Relaxed structures: Fr2MoOCl5

Films of Fr2MoOCl5 with (100) faces were cut to different thicknesses. Each has the bulk's composition, and bare surfaces. Indices refer to the conventional cell of the ordered crystal (I4mm). The in-plane lattice was held at the bulk's, and all atoms relaxed.

Fr2MoOCl5 (I4mm), spin-polarized, relaxed in PBEsol:
{"group": "I4mm", "cell": {"a": 7.255, "c": 10.39}, "sites": [["Cl", "2a", 0, 0, 0.4744], ["Cl", "8c", 0.2321, 0.2321, 0.2503], ["Fr", "4b", 0, 0.5, 0.4993], ["Mo", "2a", 0, 0, 0.2297], ["O", "2a", 0, 0, 0.0672]]}

The (100) surface of Fr2MoOCl5 (I4mm), 3.6 Å film, spin-polarized, relaxed in HSE06:
9
Lattice="10.6849 0 0 0 7.4942 0 0 0 16.3652" pbc="T T F"
Cl 2.694 2.046 6.49
Cl 2.694 5.448 6.49
Fr 0.346 0 8.183
Fr 4.945 0 8.183
Cl 0.323 3.747 8.183
Mo 2.882 3.747 8.183
O 4.542 3.747 8.183
Cl 2.694 2.046 9.875
Cl 2.694 5.448 9.875

The (100) surface of Fr2MoOCl5 (I4mm), 3.6 Å film, spin-polarized, relaxed in PBEsol:
9
Lattice="10.3889 0 0 0 7.2554 0 0 0 16.3652" pbc="T T F"
Cl 2.612 1.942 6.494
Cl 2.612 5.314 6.494
Fr 0.303 0 8.183
Fr 4.842 0 8.183
Cl 0.268 3.628 8.183
Mo 2.804 3.628 8.183
O 4.49 3.628 8.183
Cl 2.612 1.942 9.871
Cl 2.612 5.314 9.871

The (100) surface of Fr2MoOCl5 (I4mm), 3.6 Å film, spin-polarized, relaxed in r2SCAN:
9
Lattice="10.5819 0 0 0 7.3588 0 0 0 16.3652" pbc="T T F"
Cl 2.664 1.98 6.48
Cl 2.664 5.379 6.48
Fr 0.291 0 8.183
Fr 4.961 0 8.183
Cl 0.286 3.679 8.183
Mo 2.856 3.679 8.183
O 4.534 3.679 8.183
Cl 2.664 1.98 9.885
Cl 2.664 5.379 9.885

The (100) surface of Fr2MoOCl5 (I4mm), 7.3 Å film, spin-polarized, relaxed in HSE06:
18
Lattice="10.6849 0 0 0 7.4942 0 0 0 19.9941" pbc="T T F"
Cl 2.786 2.067 6.608
Cl 2.786 5.427 6.608
Fr 0.161 0 8.172
Cl 0.333 3.747 8.2
Mo 2.889 3.747 8.269
Fr 5.152 0 8.363
O 4.535 3.747 8.495
Cl 7.928 1.701 9.995
Cl 2.586 2.046 9.999
Cl 2.586 5.448 9.999
Cl 7.928 5.793 9.995
O 9.877 0 11.499
Fr 10.495 3.747 11.631
Mo 8.232 0 11.726
Cl 5.676 0 11.794
Fr 5.504 3.747 11.822
Cl 8.128 1.68 13.386
Cl 8.128 5.814 13.386

The (100) surface of Fr2MoOCl5 (I4mm), 7.3 Å film, spin-polarized, relaxed in PBEsol:
18
Lattice="10.3889 0 0 0 7.2554 0 0 0 19.9941" pbc="T T F"
Cl 2.677 1.958 6.631
Cl 2.677 5.297 6.631
Fr 0.136 0 8.266
Cl 0.28 3.628 8.253
Mo 2.811 3.628 8.282
Fr 5.03 0 8.365
O 4.484 3.628 8.506
Cl 7.724 1.688 9.979
Cl 2.53 1.939 10.015
Cl 2.53 5.316 10.015
Cl 7.724 5.567 9.979
O 9.679 0 11.488
Fr 10.224 3.628 11.629
Cl 5.475 0 11.741
Mo 8.006 0 11.712
Fr 5.33 3.628 11.728
Cl 7.872 1.669 13.363
Cl 7.872 5.586 13.363

The (100) surface of Fr2MoOCl5 (I4mm), 7.3 Å film, spin-polarized, relaxed in r2SCAN:
18
Lattice="10.5819 0 0 0 7.3588 0 0 0 19.9941" pbc="T T F"
Cl 2.734 1.997 6.588
Cl 2.734 5.361 6.588
Fr 0.119 0 8.224
Cl 0.301 3.679 8.231
Fr 5.148 0 8.32
Mo 2.859 3.679 8.253
O 4.524 3.679 8.473
Cl 7.875 1.711 9.996
Cl 2.584 1.968 9.999
Cl 2.584 5.391 9.999
Cl 7.875 5.648 9.996
O 9.815 0 11.521
Mo 8.149 0 11.741
Fr 10.439 3.679 11.674
Cl 5.592 0 11.763
Fr 5.41 3.679 11.77
Cl 8.025 1.682 13.406
Cl 8.025 5.677 13.406

The (100) surface of Fr2MoOCl5 (I4mm), 10.9 Å film, spin-polarized, relaxed in HSE06:
27
Lattice="10.6849 0 0 0 7.4942 0 0 0 23.6231" pbc="T T F"
Cl 2.758 2.063 6.46
Cl 2.758 5.431 6.46
Fr 0.188 0 8.132
Mo 2.888 3.747 8.115
Cl 0.337 3.747 8.16
Fr 5.153 0 8.3
O 4.537 3.747 8.325
Cl 2.627 2.033 9.84
Cl 2.627 5.462 9.84
Cl 8.005 1.677 10.109
Cl 8.005 5.817 10.109
Cl 5.652 0 11.812
Mo 8.227 0 11.812
O 9.887 0 11.812
Fr 0.027 3.747 11.812
Fr 5.282 3.747 11.812
Cl 8.005 1.677 13.514
Cl 8.005 5.817 13.514
Cl 2.627 2.033 13.783
Cl 2.627 5.462 13.783
Fr 5.153 0 15.323
O 4.537 3.747 15.298
Fr 0.188 0 15.491
Cl 0.337 3.747 15.463
Mo 2.888 3.747 15.508
Cl 2.758 2.063 17.163
Cl 2.758 5.431 17.163

The (100) surface of Fr2MoOCl5 (I4mm), 10.9 Å film, spin-polarized, relaxed in PBEsol:
27
Lattice="10.3889 0 0 0 7.2554 0 0 0 23.6231" pbc="T T F"
Cl 2.661 1.954 6.556
Cl 2.661 5.302 6.556
Fr 0.163 0 8.241
Mo 2.81 3.628 8.204
Cl 0.281 3.628 8.258
Fr 5.03 0 8.371
O 4.485 3.628 8.419
Cl 2.555 1.925 9.924
Cl 2.555 5.331 9.924
Cl 7.778 1.669 10.117
Cl 7.778 5.586 10.117
Cl 5.451 0 11.812
Mo 8.003 0 11.812
O 9.688 0 11.812
Fr 0.025 3.628 11.812
Fr 5.141 3.628 11.812
Cl 7.778 1.669 13.506
Cl 7.778 5.586 13.506
Cl 2.555 1.925 13.699
Cl 2.555 5.331 13.699
O 4.485 3.628 15.204
Fr 5.03 0 15.252
Fr 0.163 0 15.382
Cl 0.281 3.628 15.365
Mo 2.81 3.628 15.419
Cl 2.661 1.954 17.067
Cl 2.661 5.302 17.067

The (100) surface of Fr2MoOCl5 (I4mm), 10.9 Å film, spin-polarized, relaxed in r2SCAN:
27
Lattice="10.5819 0 0 0 7.3588 0 0 0 23.6231" pbc="T T F"
Cl 2.72 1.994 6.494
Cl 2.72 5.365 6.494
Fr 0.151 0 8.183
Cl 0.301 3.679 8.205
Mo 2.86 3.679 8.158
Fr 5.141 0 8.304
O 4.527 3.679 8.366
Cl 2.607 1.959 9.891
Cl 2.607 5.399 9.891
Cl 7.931 1.686 10.103
Cl 7.931 5.673 10.103
Cl 5.571 0 11.812
Mo 8.147 0 11.812
O 9.824 0 11.812
Fr 0.021 3.679 11.812
Fr 5.238 3.679 11.812
Cl 7.931 1.686 13.52
Cl 7.931 5.673 13.52
Cl 2.607 1.959 13.732
Cl 2.607 5.399 13.732
Fr 5.141 0 15.319
O 4.527 3.679 15.257
Fr 0.151 0 15.44
Cl 0.301 3.679 15.418
Mo 2.86 3.679 15.465
Cl 2.72 1.994 17.129
Cl 2.72 5.365 17.129

The (100) surface of Fr2MoOCl5 (I4mm), 14.5 Å film, spin-polarized, relaxed in PBEsol:
36
Lattice="10.3889 0 0 0 7.2554 0 0 0 27.252" pbc="T T F"
Cl 2.661 1.958 6.584
Cl 2.661 5.297 6.584
Fr 0.16 0 8.247
Mo 2.805 3.628 8.237
Cl 0.28 3.628 8.285
Fr 5.021 0 8.375
O 4.479 3.628 8.459
Cl 7.758 1.673 10.043
Cl 2.548 1.924 9.958
Cl 2.548 5.332 9.958
Cl 7.758 5.582 10.043
Mo 8.007 0 11.735
O 9.693 0 11.702
Cl 5.459 0 11.805
Fr 0.028 3.628 11.824
Fr 5.175 3.628 11.794
Cl 7.815 1.679 13.418
Cl 7.815 5.576 13.418
Cl 2.62 1.949 13.834
Cl 2.62 5.307 13.834
Fr 5.222 0 15.428
Cl 0.264 3.628 15.447
Fr 10.369 0 15.458
Mo 2.813 3.628 15.517
O 4.499 3.628 15.55
Cl 2.564 1.954 17.209
Cl 2.564 5.301 17.209
Cl 7.742 1.704 17.294
Cl 7.742 5.551 17.294
O 9.673 0 18.793
Fr 10.215 3.628 18.877
Cl 5.475 0 18.967
Mo 8 0 19.015
Fr 5.355 3.628 19.005
Cl 7.856 1.67 20.667
Cl 7.856 5.586 20.667

The (100) surface of Fr2MoOCl5 (I4mm), 14.5 Å film, spin-polarized, relaxed in r2SCAN:
36
Lattice="10.5819 0 0 0 7.3588 0 0 0 27.252" pbc="T T F"
Cl 2.712 1.997 6.504
Cl 2.712 5.362 6.504
Fr 0.148 0 8.177
Cl 0.301 3.679 8.221
Mo 2.856 3.679 8.17
Fr 5.132 0 8.285
O 4.523 3.679 8.377
Cl 2.607 1.959 9.907
Cl 2.607 5.4 9.907
Cl 7.91 1.691 10.016
Cl 7.91 5.668 10.016
Mo 8.151 0 11.723
O 9.829 0 11.688
Cl 5.577 0 11.784
Fr 0.025 3.679 11.804
Fr 5.279 3.679 11.778
Cl 7.964 1.692 13.42
Cl 7.964 5.667 13.42
Cl 2.673 1.987 13.832
Cl 2.673 5.371 13.832
Fr 5.316 0 15.448
Fr 10.57 0 15.474
Cl 0.286 3.679 15.468
Mo 2.86 3.679 15.529
O 4.538 3.679 15.564
Cl 2.619 1.988 17.236
Cl 2.619 5.371 17.236
Cl 7.898 1.72 17.345
Cl 7.898 5.639 17.345
O 9.814 0 18.875
Cl 5.592 0 19.031
Fr 10.423 3.679 18.967
Mo 8.147 0 19.082
Fr 5.439 3.679 19.075
Cl 8.003 1.682 20.748
Cl 8.003 5.677 20.748
